Relaxed structures: amorphous Fe63P22Ga15

A learned potential made each cell by melting and quenching, and DFT then relaxed it at 0 K.

A cell of the glass, with its volume free (Fe62Ga15P21), relaxed in r2SCAN:
98
Lattice="10.6608 0 0 0 10.6608 0 0 0 10.6608" pbc="T T T"
Fe 9.364 9.171 0.1
Fe 4.721 7.383 0.401
Ga 5.069 1.6 0.457
Fe 2.03 4.012 0.544
Fe 10.5 5.201 0.54
Fe 7.065 8.359 0.667
Ga 6.394 5.819 1.362
Ga 8.855 6.956 1.358
Fe 3.029 0.117 1.468
Fe 0.379 8.049 1.535
Fe 5.367 9.982 1.539
Fe 4.583 3.974 1.555
Fe 0.522 2.376 1.779
P 2.823 2.373 1.832
Ga 7.948 10.521 1.812
Fe 8.47 4.359 1.86
Fe 2.89 8.364 1.864
Ga 0.494 10.469 1.858
Fe 6.962 2.14 2.064
Fe 2.886 5.783 2.194
P 0.936 4.52 2.475
P 5.232 7.91 2.496
P 9.144 2.207 2.599
Fe 4.612 1.695 2.977
Fe 7.446 8.469 3.063
Fe 6.295 4.309 3.26
Fe 10.114 6.076 3.259
P 1.418 7.176 3.264
Fe 2.09 1.11 3.661
Fe 1.552 9.355 3.819
Ga 3.987 9.989 3.759
Fe 6.49 0.023 3.948
Fe 10.293 0.836 3.899
P 4.305 5.181 3.908
Ga 9.707 9.052 3.905
P 8.153 5.327 3.983
Fe 3.565 7.371 4.21
P 6.363 2.293 4.297
Fe 0.298 3.188 4.297
Fe 6.077 6.678 4.397
Fe 8.412 3.121 4.473
Fe 1.777 5.213 4.578
Fe 8.444 7.269 5.041
Ga 2.814 2.92 5.108
Fe 0.391 7.401 5.314
P 6.81 8.792 5.253
Fe 4.786 1.087 5.47
Fe 4.994 3.729 5.456
Ga 8.665 0.395 5.602
Fe 9.887 5.128 5.619
P 0.864 1.396 5.733
Fe 2.672 0.101 5.886
P 2.217 8.572 5.914
Fe 4.578 8.69 6.049
Fe 0.247 9.944 6.145
Fe 7.359 4.864 6.211
Fe 7.072 2.134 6.466
Fe 5.022 5.997 6.462
P 9.231 3.188 6.596
P 1.135 5.657 6.748
Fe 0.822 3.375 6.912
Fe 6.677 10.289 6.928
P 8.849 6.628 7.079
Fe 3.168 4.471 7.152
Fe 6.719 7.557 7.165
Fe 8.909 8.903 7.166
Fe 3.593 2.103 7.448
P 4.495 10.649 7.43
Fe 0.599 7.654 7.713
Ga 5.621 3.704 7.82
Ga 3.181 7.14 7.872
Fe 8.808 0.771 8.089
Fe 1.124 1.014 8.107
Fe 2.417 9.545 8.082
Fe 9.877 5.037 8.235
Fe 8.018 3.126 8.463
Fe 7.241 5.49 8.519
P 10.596 9.748 8.471
Fe 6.026 1.358 8.662
Fe 4.94 8.821 8.706
P 1.993 3.006 8.829
Fe 4.805 5.732 8.937
Fe 1.712 5.241 9.001
Ga 7.327 9.688 9.246
Fe 8.727 7.261 9.31
Fe 3.639 0.495 9.455
P 6.345 7.278 9.518
Fe 10.527 3.23 9.695
Fe 4.012 3.397 9.686
Ga 0.74 7.204 10.045
P 8.547 4.593 10.169
Ga 10.231 0.874 10.328
Fe 1.34 9.628 10.312
Ga 7.836 1.588 10.432
Fe 6.372 3.675 10.441
P 3.553 9.166 10.457
Fe 1.862 1.557 10.562
P 3.433 5.611 10.644

A cell of the glass, with its volume free (Fe64Ga15P23), relaxed in r2SCAN:
102
Lattice="10.7809 0 0 0 10.7809 0 0 0 10.7809" pbc="T T T"
Ga 9.251 8.652 0.008
Fe 5.591 1.061 0.081
P 2.535 9.853 0.142
Fe 3.2 2.157 0.222
Fe 2.06 6.205 0.204
P 7.714 0.525 0.64
Fe 0.342 10.249 0.603
Fe 9.606 5.984 0.718
P 7.414 6.851 0.855
P 3.144 4.41 0.979
Fe 9.708 1.637 1.055
Fe 7.401 2.786 1.067
Fe 0.845 3.997 1.147
Ga 4.649 6.676 1.224
Fe 6.912 9.091 1.277
P 1.16 1.739 1.439
Fe 5.113 3.444 1.587
Ga 0.469 7.749 1.635
Fe 2.818 8.364 1.745
P 4.42 1.286 2.056
Ga 9.309 3.893 2.144
Fe 2.483 0.133 2.155
Fe 8.804 10.064 2.209
Fe 7.162 5.189 2.362
Fe 8.864 7.646 2.405
P 4.867 9.139 2.533
Fe 6.32 0.192 2.654
Fe 2.264 6.09 2.651
Fe 2.896 2.861 2.799
Ga 0.032 0.034 2.998
Fe 8.418 1.526 3.107
Fe 10.532 5.785 3.145
Fe 6.352 7.341 3.125
P 6.793 3.193 3.343
Fe 0.139 2.533 3.512
Ga 4.828 5.11 3.551
P 1.446 4.315 3.745
Fe 3.97 7.425 3.8
P 1.953 8.49 3.905
Fe 4.938 2.263 4.174
Fe 10.464 8.23 4.199
Fe 8.372 6.284 4.325
Fe 8.023 9.115 4.312
Ga 3.439 0.168 4.405
Fe 5.472 9.377 4.783
Ga 6.943 0.694 5.021
Ga 8.87 3.172 5.011
Fe 1.152 10.36 4.993
Fe 9.479 0.774 5.146
Fe 3.193 4.296 5.181
Fe 6.722 4.72 5.196
Fe 1.869 6.519 5.217
P 10.393 6.327 5.432
P 0.813 1.769 5.57
Ga 6.58 7.379 5.62
Fe 0.373 4.206 5.698
Fe 3.271 8.817 5.859
Fe 4.332 6.38 5.96
P 9.743 9.552 5.972
P 3.932 2.406 6.215
Fe 4.891 0.377 6.387
Fe 8.899 7.548 6.55
Fe 8.916 4.997 6.606
Fe 7.217 9.651 6.746
Fe 0.84 8.483 6.799
Fe 2.48 0.256 6.854
Ga 6.456 3.083 7.039
P 2.044 4.885 7.039
Fe 10.738 0.484 7.22
Fe 1.987 2.709 7.191
Ga 8.321 1.134 7.338
Fe 4.277 4.418 7.502
Fe 6.865 5.786 7.527
Fe 0.222 6.279 7.644
Fe 5.066 8.713 7.627
Ga 10.421 3.233 7.884
Fe 2.683 6.822 7.899
P 2.683 9.017 8.073
P 4.855 6.464 8.327
Fe 9.763 9.126 8.347
P 7.627 8.172 8.378
P 5.755 0.287 8.456
Fe 4.538 2.183 8.47
P 8.159 4.146 8.582
P 2.376 1.51 8.947
Fe 8.924 6.399 9.112
Fe 1.131 10.32 9.074
Fe 3.687 10.587 9.209
Fe 7.344 2.139 9.346
Fe 7.494 10.198 9.407
Ga 9.643 0.592 9.535
Fe 2.165 4.014 9.492
Fe 0.745 7.887 9.67
P 0.263 5.49 9.795
Fe 6.252 7.278 9.802
Fe 0.581 2.209 9.966
Fe 4.37 5.149 10.015
Fe 3.535 7.775 9.976
P 5.567 3.223 10.179
Fe 9.509 3.756 10.361
Ga 5.277 9.374 10.413
Fe 7.154 4.864 10.505

A cell of the glass, with its volume free (Fe62Ga15P21), relaxed in r2SCAN:
98
Lattice="10.627 0 0 0 10.627 0 0 0 10.627" pbc="T T T"
Fe 8.012 4.346 0.182
P 2.164 5.273 0.18
Fe 6.806 7.24 0.169
P 2.802 1.702 0.413
Ga 9.926 2.779 0.624
Ga 0.471 9.302 0.742
Ga 8.332 9.271 0.741
Ga 5.739 3.289 0.838
P 8.891 6.325 0.964
Ga 6.669 0.638 1.11
P 5.329 5.728 1.229
Fe 1.742 3.441 1.479
Ga 2.821 8.357 1.544
Fe 4.141 10.518 1.585
Fe 0.589 6.613 1.712
Ga 9.814 0.611 2.017
Ga 5.998 8.703 2.088
Fe 1.797 0.365 2.195
Fe 7.877 2.594 2.183
Fe 9.721 4.57 2.199
Fe 3.034 6.014 2.204
Fe 4.122 2.17 2.314
Fe 7.19 6.366 2.417
Fe 5.419 4.422 3.123
Fe 10.446 8.71 3.111
Fe 8.052 10.034 3.064
P 3.113 3.911 3.232
Ga 0.549 2.353 3.397
P 7.75 4.422 3.428
Fe 5.771 0.169 3.512
Fe 1.058 4.843 3.586
P 8.332 7.855 3.586
Fe 3.874 9.029 3.626
Ga 4.888 6.828 3.707
P 5.923 2.327 3.853
Fe 1.788 7.349 3.98
Fe 9.919 6.36 4.163
P 1.636 9.733 4.181
Fe 3.481 0.747 4.311
Fe 10.028 0.009 4.524
Fe 8.081 1.77 4.556
Fe 6.477 8.575 4.592
Fe 9.53 3.948 4.684
Fe 3.095 5.412 4.918
Fe 7.146 6.181 4.88
Fe 4.265 3.178 5.036
P 7.859 10.31 5.261
Fe 6.895 3.692 5.542
Fe 1.301 3.221 5.635
P 4.825 9.763 5.605
P 5.141 5.078 5.666
Fe 1.339 0.692 5.788
P 9.972 1.926 5.812
Ga 10.564 8.292 5.769
Fe 5.643 1.259 5.94
Fe 2.785 9.127 6.003
Fe 0.755 5.635 6.121
Fe 4.932 7.454 6.279
P 3.157 1.888 6.374
P 2.47 7.019 6.355
Ga 8.958 5.408 6.554
Fe 7.926 7.709 6.671
Fe 6.687 9.719 7.021
Fe 9.355 10.075 7.017
Fe 8.008 1.814 7.206
Fe 3.022 3.951 7.263
Fe 6.539 5.694 7.252
Fe 5.423 3.346 7.631
P 0.605 4.015 7.667
Fe 0.287 1.496 7.844
P 2.081 10.162 7.798
Fe 4.426 10.053 7.958
P 5.888 1.129 8.167
P 4.382 5.72 8.232
Ga 0.043 6.969 8.168
P 7.569 4.02 8.358
Fe 3.255 7.971 8.352
Fe 2.077 5.691 8.522
Fe 5.973 7.729 8.513
Fe 2.939 1.555 8.622
P 8.419 8.694 8.699
Fe 9.528 3.217 8.907
Fe 0.244 9.506 8.87
Fe 8.246 6.258 8.981
Ga 9.136 0.727 9.39
Fe 6.974 10.234 9.375
Fe 1.407 3.294 9.651
Fe 3.814 3.771 9.716
Fe 5.974 5.062 9.667
Fe 7.179 2.246 9.8
Fe 2.606 9.992 10.1
Fe 4.814 1.168 10.154
Fe 1.653 7.45 10.176
Fe 9.723 7.708 10.217
Fe 10.514 5.191 10.287
Fe 4.017 6.579 10.278
Ga 4.914 9.065 10.27
Fe 0.732 1 10.4

A cell of the glass, with its volume free (Fe64Ga15P23), relaxed in r2SCAN:
102
Lattice="10.7739 0 0 0 10.7739 0 0 0 10.7739" pbc="T T T"
Fe 2.973 6.266 0.058
P 7.595 7.308 0.141
Fe 1.954 3.777 0.274
Fe 8.184 9.511 0.32
Fe 3.937 0.424 0.467
Ga 10.576 2.632 0.586
Fe 5.291 6.846 0.602
Ga 7.375 1.215 0.734
Fe 9.78 7.437 0.81
Ga 4.41 4.245 0.895
Ga 0.115 5.197 1.145
Ga 5.756 9.515 1.184
P 2.208 9.968 1.254
Fe 6.95 3.745 1.44
Fe 10.555 9.754 1.54
Ga 1.31 7.349 1.807
Fe 3.602 8.287 1.838
Fe 5.16 1.985 1.942
Fe 1.118 1.009 2.161
Fe 9.46 1.263 2.343
Fe 8.696 5.658 2.255
Fe 2.569 5.292 2.371
P 6.353 5.753 2.422
Fe 7.443 7.759 2.435
Ga 2.79 2.755 2.684
P 8.88 3.498 2.8
Ga 7.907 10.095 2.821
Fe 3.499 0.219 2.924
Fe 0.346 3.532 2.927
Fe 7.238 1.943 3.208
P 4.158 6.622 3.205
Fe 4.972 4.058 3.34
Ga 9.976 8.001 3.345
Fe 1.332 9.35 3.353
Fe 5.413 8.958 3.542
P 5.522 0.61 3.845
P 0.279 1.681 4.126
Fe 7.373 4.45 4.199
P 1.208 5.096 4.208
Fe 10.032 10.438 4.179
P 8.228 6.554 4.34
Fe 5.854 6.503 4.628
Fe 1.99 0.514 4.809
Ga 3.16 9.072 4.808
Fe 3.868 2.513 4.948
Fe 9.198 2.592 4.908
Fe 1.242 7.248 4.858
Fe 3.305 5.328 4.962
Fe 7.754 8.64 5.015
Fe 9.895 5.074 5.205
Ga 7.968 0.41 5.293
Fe 6.322 2.278 5.397
Fe 1.446 3.192 5.449
P 5.243 4.318 5.643
P 5.558 8.629 5.715
Fe 4.414 0.169 5.807
Fe 9.745 7.449 6.008
Ga 0.672 9.45 5.963
P 7.986 3.908 6.266
P 2.927 7.016 6.336
Fe 0.12 1.06 6.406
Fe 7.575 6.093 6.5
P 2.629 1.478 6.69
Fe 1.066 5.607 6.862
Fe 4.961 6.055 7.009
Fe 9.207 9.901 7.028
Fe 3.159 3.991 7.06
Fe 6.568 10.119 7.109
Fe 8.001 1.88 7.234
Ga 10.313 3.326 7.189
P 7.711 8.202 7.384
Fe 4.263 8.696 7.451
Ga 5.481 1.638 7.599
Fe 6.249 3.967 7.729
Fe 0.374 8.014 7.936
Ga 9.552 5.714 7.979
P 9.65 0.986 8.392
P 2.391 9.231 8.399
Fe 3.464 0.499 8.527
Fe 1.532 2.378 8.462
Fe 2.714 6.923 8.498
Fe 0.601 10.453 8.526
Fe 6.92 6.225 8.881
P 2.115 4.796 8.981
Fe 7.569 0.339 9.134
P 4.826 7.141 9.081
Fe 8.956 7.751 9.122
Fe 4.537 4.847 9.263
Fe 6.465 8.723 9.392
Fe 8.608 2.75 9.51
Fe 10.726 4.115 9.474
P 5.385 10.711 9.496
Fe 0.503 6.467 9.783
P 6.843 4.165 9.937
P 10.243 9.216 10.031
P 3.282 2.202 10.081
Fe 5.536 2.288 10.082
Fe 3.984 8.966 10.192
Fe 8.781 5.333 10.429
Fe 1.54 8.572 10.389
Fe 1.487 0.742 10.498
Fe 9.716 0.602 10.603
